Relaxed surfaces of WRe (P4/nmm)

Miller indices refer to the conventional cell with roughly a = 3.1 Å, c = 6.3 Å. A slab's termination, or an adsorbate's site, needn't be the most stable one. Unless it was free, the lattice is the bulk crystal's, which may come from another functional.

A (001) slab (4 Re and 4 W atoms), relaxed in PBEsol:
8
Lattice="3.1133 0 0 0 3.1133 0 0 0 25.617" pbc="T T F"
Re 2.335 2.335 7.491
W 0.778 0.778 8.809
W 2.335 2.335 10.476
Re 0.778 0.778 11.959
Re 2.335 2.335 13.658
W 0.778 0.778 15.14
W 2.335 2.335 16.808
Re 0.778 0.778 18.126

A (110) slab (14 Re and 14 W atoms), relaxed in PBEsol:
28
Lattice="4.4029 0 0 0 6.2707 0 0 0 27.9488" pbc="T T F"
W 0 0.843 7.376
W 2.201 5.428 7.376
Re 2.201 2.294 7.497
Re 0 3.976 7.497
W 2.201 0.8 9.54
W 0 5.47 9.54
Re 0 2.262 9.571
Re 2.201 4.009 9.571
W 0 0.796 11.783
Re 2.201 2.3 11.768
Re 0 3.97 11.768
W 2.201 5.475 11.783
W 2.201 0.808 13.974
Re 0 2.308 13.974
Re 2.201 3.963 13.974
W 0 5.462 13.974
W 0 0.796 16.166
Re 2.201 2.3 16.181
Re 0 3.97 16.181
W 2.201 5.475 16.166
W 2.201 0.8 18.409
Re 0 2.262 18.378
Re 2.201 4.009 18.378
W 0 5.47 18.409
Re 2.201 2.294 20.452
Re 0 3.976 20.452
W 0 0.843 20.573
W 2.201 5.428 20.573

A (102) slab (14 Re and 14 W atoms), relaxed in PBEsol:
28
Lattice="3.1133 0 0 0 8.8371 0 0 0 28.0635" pbc="T T F"
W 2.335 4.424 7.319
W 0.778 6.665 7.254
Re 0.778 2.18 7.562
Re 2.335 8.784 7.633
W 0.778 4.53 9.446
Re 2.335 6.714 9.42
W 2.335 2.302 9.622
Re 0.778 0.117 9.829
Re 2.335 4.701 11.582
Re 0.778 6.916 11.747
W 0.778 2.5 11.916
W 2.335 0.266 11.989
Re 0.778 4.502 13.806
W 2.335 6.684 13.933
W 0.778 0.084 14.13
Re 2.335 2.266 14.258
W 2.335 4.268 16.148
W 0.778 6.502 16.074
Re 2.335 8.689 16.317
Re 0.778 2.067 16.481
Re 2.335 6.651 18.235
W 0.778 4.466 18.441
Re 0.778 0.054 18.644
W 2.335 2.238 18.618
Re 0.778 6.821 20.43
Re 2.335 4.588 20.502
W 0.778 2.344 20.745
W 2.335 0.103 20.809

A (114) slab (16 Re and 16 W atoms), relaxed in PBEsol:
32
Lattice="4.4029 0 0 0 10.8105 0 0 0 23.7578" pbc="T T F"
W 0 3.974 7.532
Re 0 1.3 7.627
W 0 6.675 7.588
Re 0 9.365 7.751
W 2.201 2.259 8.575
W 2.201 4.999 8.598
Re 2.201 7.674 8.61
Re 2.201 10.394 8.587
W 0 3.227 9.943
W 0 0.488 9.977
Re 0 5.912 9.955
Re 0 8.596 10.096
W 2.201 1.443 11.15
Re 2.201 4.144 11.127
Re 2.201 6.838 11.219
W 2.201 9.519 11.171
Re 0 2.281 12.539
Re 0 4.975 12.631
W 0 7.676 12.608
W 0 10.41 12.587
Re 2.201 0.523 13.662
Re 2.201 3.207 13.803
W 2.201 5.892 13.815
W 2.201 8.631 13.781
Re 0 1.445 15.148
W 0 4.12 15.16
W 0 6.86 15.183
Re 0 9.536 15.171
Re 2.201 10.564 16.007
Re 2.201 7.819 16.131
W 2.201 2.444 16.17
W 2.201 5.145 16.226

A (111) slab (14 Re and 14 W atoms), relaxed in PBEsol:
28
Lattice="4.4029 0 0 2.2015 6.646 0 0 0 28.7486" pbc="T T F"
W 4.403 0.573 7.518
Re 2.201 1.807 8.12
Re 4.403 3.371 8.564
W 2.201 4.773 8.812
W 4.403 6.217 9.315
Re 4.403 1.032 9.936
Re 2.201 2.665 10.563
W 4.403 4.041 10.995
W 2.201 5.553 11.486
Re 2.201 0.34 11.923
Re 4.403 1.914 12.6
W 2.201 3.346 13.092
W 4.403 4.874 13.609
Re 2.201 6.274 14.109
Re 2.201 1.184 14.639
W 4.403 2.584 15.14
W 2.201 4.112 15.656
Re 4.403 5.544 16.149
Re 4.403 0.472 16.826
W 2.201 1.905 17.262
W 4.403 3.417 17.753
Re 2.201 4.793 18.185
Re 4.403 6.426 18.813
W 4.403 1.241 19.434
W 2.201 2.685 19.936
Re 4.403 4.087 20.185
Re 2.201 5.651 20.629
W 2.201 0.239 21.231

A (212) slab (18 Re and 18 W atoms), relaxed in PBEsol:
36
Lattice="6.9617 0 0 1.3923 6.8612 0 0 0 24.9593" pbc="T T F"
W 3.054 2.521 7.494
W 1.017 0.704 7.557
Re 5.109 4.219 7.593
Re 7.242 5.934 7.719
W 7.288 3.14 8.542
W 5.212 1.418 8.554
Re 2.47 4.773 8.634
Re 4.551 6.577 8.592
Re 0.334 0.319 9.938
W 2.447 1.947 9.903
W 4.556 3.694 9.928
Re 6.61 5.386 10.062
Re 4.562 0.894 11.156
W 6.649 2.551 11.177
W 1.765 4.287 11.158
Re 3.877 5.951 11.198
Re 1.741 1.418 12.442
W 3.831 3.097 12.445
W 5.915 4.815 12.515
Re 8.005 6.494 12.517
Re 3.792 0.156 13.803
Re 5.869 1.961 13.761
W 1.02 3.625 13.802
W 3.097 5.36 13.782
Re 3.136 2.525 14.897
Re 1.058 0.731 15.021
W 5.191 4.217 15.031
W 7.3 5.964 15.056
Re 7.276 3.138 16.326
Re 5.195 1.335 16.368
W 2.458 4.771 16.417
W 4.534 6.494 16.405
Re 2.504 1.977 17.24
W 0.375 0.346 17.403
Re 4.638 3.692 17.367
W 6.693 5.39 17.466

A (103) slab (14 Re and 14 W atoms), relaxed in PBEsol:
28
Lattice="3.1133 0 0 0 11.2498 0 0 0 26.3736" pbc="T T F"
Re 0.778 1.688 7.545
W 2.335 3.711 7.744
W 0.778 5.856 8.137
Re 2.335 7.874 8.781
Re 0.778 10.11 9.16
W 2.335 1.029 9.44
W 0.778 3.3 9.926
Re 2.335 5.428 10.256
Re 0.778 7.64 10.894
W 2.335 9.785 11.211
W 0.778 0.746 11.68
Re 2.335 2.856 12.054
Re 0.778 5.086 12.541
W 2.335 7.174 12.985
W 0.778 9.392 13.389
Re 2.335 0.23 13.833
Re 0.778 2.461 14.32
W 2.335 4.57 14.693
W 0.778 6.781 15.163
Re 2.335 8.926 15.479
Re 0.778 11.139 16.117
W 2.335 2.016 16.448
W 0.778 4.287 16.934
Re 2.335 6.456 17.213
Re 0.778 8.693 17.593
W 2.335 10.71 18.237
W 0.778 1.606 18.629
Re 2.335 3.628 18.829

A (101) slab (24 Re and 24 W atoms), relaxed in PBEsol with the first 24 atoms held:
48
Lattice="6.2267 0 0 0 7.0011 0 0 0 31.4714" pbc="T T F"
Re 0.778 1.823 11.566
Re 3.892 1.823 11.566
Re 2.335 6.641 12.22
Re 5.448 6.641 12.22
W 0.778 4.605 12.947
W 3.892 4.605 12.947
W 2.335 2.475 13.628
W 5.448 2.475 13.628
Re 0.778 0.439 14.355
Re 3.892 0.439 14.355
Re 2.335 5.257 15.009
Re 5.448 5.257 15.009
W 0.778 3.22 15.736
W 3.892 3.22 15.736
W 2.335 1.09 16.416
W 5.448 1.09 16.416
Re 0.778 6.055 17.143
Re 3.892 6.055 17.143
Re 2.335 3.872 17.797
Re 5.448 3.872 17.797
W 0.778 1.836 18.524
W 3.892 1.836 18.524
W 2.335 6.707 19.205
W 5.448 6.707 19.205
W 0.778 0.47 7.664
W 2.318 5.32 8.112
W 5.465 5.32 8.112
Re 3.892 3.322 8.838
Re 0.778 3.354 8.788
Re 2.429 1.115 9.374
Re 5.354 1.115 9.374
W 3.892 6.069 10.127
W 0.778 6.092 10.167
W 2.335 3.883 10.811
W 5.448 3.883 10.811
Re 0.778 4.701 19.945
Re 3.892 4.694 20.028
Re 2.33 2.506 20.55
Re 5.454 2.506 20.55
W 0.778 0.413 21.33
W 3.892 0.452 21.295
W 2.321 5.363 22.126
W 5.463 5.363 22.126
Re 0.778 3.3 22.54
Re 3.892 3.255 22.606
Re 2.368 1.173 23.213
Re 5.416 1.173 23.213
W 3.892 6.254 23.956

A (113) slab (14 Re and 14 W atoms), relaxed in PBEsol:
28
Lattice="4.4029 0 0 2.2015 9.1072 0 0 0 24.9988" pbc="T T F"
W 4.404 1.292 7.647
Re 2.202 7.785 8.038
Re 2.202 5.131 8.409
W 2.202 2.487 8.601
W 4.404 8.891 8.843
Re 4.404 6.25 9.184
Re 4.404 3.624 9.399
W 4.404 0.926 10.101
W 2.202 7.313 10.46
Re 2.203 4.604 10.839
Re 2.202 1.89 11.159
W 4.403 8.412 11.539
W 4.404 5.711 11.848
Re 4.404 3.091 12.155
Re 4.402 0.283 12.844
W 2.201 6.771 13.15
W 2.201 4.069 13.459
Re 2.201 1.484 13.84
Re 4.402 7.878 14.16
W 4.403 5.168 14.538
W 4.402 2.449 14.898
Re 2.2 8.857 15.6
Re 2.201 6.231 15.814
W 2.201 3.59 16.156
W 2.201 0.888 16.398
Re 4.402 7.351 16.59
Re 4.402 4.697 16.961
W 4.402 2.083 17.352

A (112) slab (14 Re and 14 W atoms), relaxed in PBEsol:
28
Lattice="4.4029 0 0 0 7.6621 0 0 0 26.4296" pbc="T T F"
W 0 0.227 7.624
Re 2.201 3.804 7.637
W 0 5.209 8.218
Re 2.201 1.256 8.521
Re 0 2.704 8.833
W 2.201 6.399 9.032
Re 0 0.025 10.096
W 2.201 3.824 10.063
W 0 5.142 10.868
Re 2.201 1.277 11.121
W 0 2.573 11.781
Re 2.201 6.361 11.811
W 2.201 3.873 12.74
Re 0 0.065 12.873
Re 0 5.139 13.556
W 2.201 1.33 13.69
W 0 2.631 14.649
Re 2.201 6.505 14.618
Re 2.201 3.927 15.309
W 0 0.062 15.562
Re 0 5.179 16.334
W 2.201 1.38 16.366
W 2.201 6.467 17.397
Re 0 2.499 17.597
Re 2.201 3.948 17.909
W 0 7.657 18.212
Re 2.201 1.399 18.792
W 0 4.977 18.805

A (211) slab (16 Re and 16 W atoms), relaxed in PBEsol:
32
Lattice="6.9617 0 0 -2.7847 6.4235 0 0 0 25.2821" pbc="T T F"
W 3.147 1.757 7.561
Re 5.173 3.366 7.969
Re 0.331 5.002 8.271
W 5.183 0.247 8.402
W 0.284 2.062 8.727
Re 2.434 3.668 8.982
Re 4.46 5.48 9.332
W 2.389 0.622 9.687
W 4.525 2.291 10.1
Re -0.424 3.983 10.49
Re 1.745 5.767 10.785
W -0.314 0.929 11.104
W 1.763 2.72 11.395
Re 3.889 4.325 11.754
Re -1.007 6.087 12.161
W 3.822 1.288 12.464
W -1.037 2.937 12.818
Re 1.007 4.561 13.121
Re 3.073 6.323 13.528
W 1.022 1.506 13.887
W 3.099 3.297 14.178
Re -1.745 4.881 14.497
Re 3.209 0.242 14.792
W 5.221 1.934 15.182
W 0.395 3.603 15.595
Re 2.502 5.169 15.95
Re 0.351 0.558 16.3
W 2.501 2.163 16.555
W 4.564 3.978 16.881
Re -0.331 5.646 17.011
Re 4.573 0.859 17.313
W -0.363 2.468 17.721
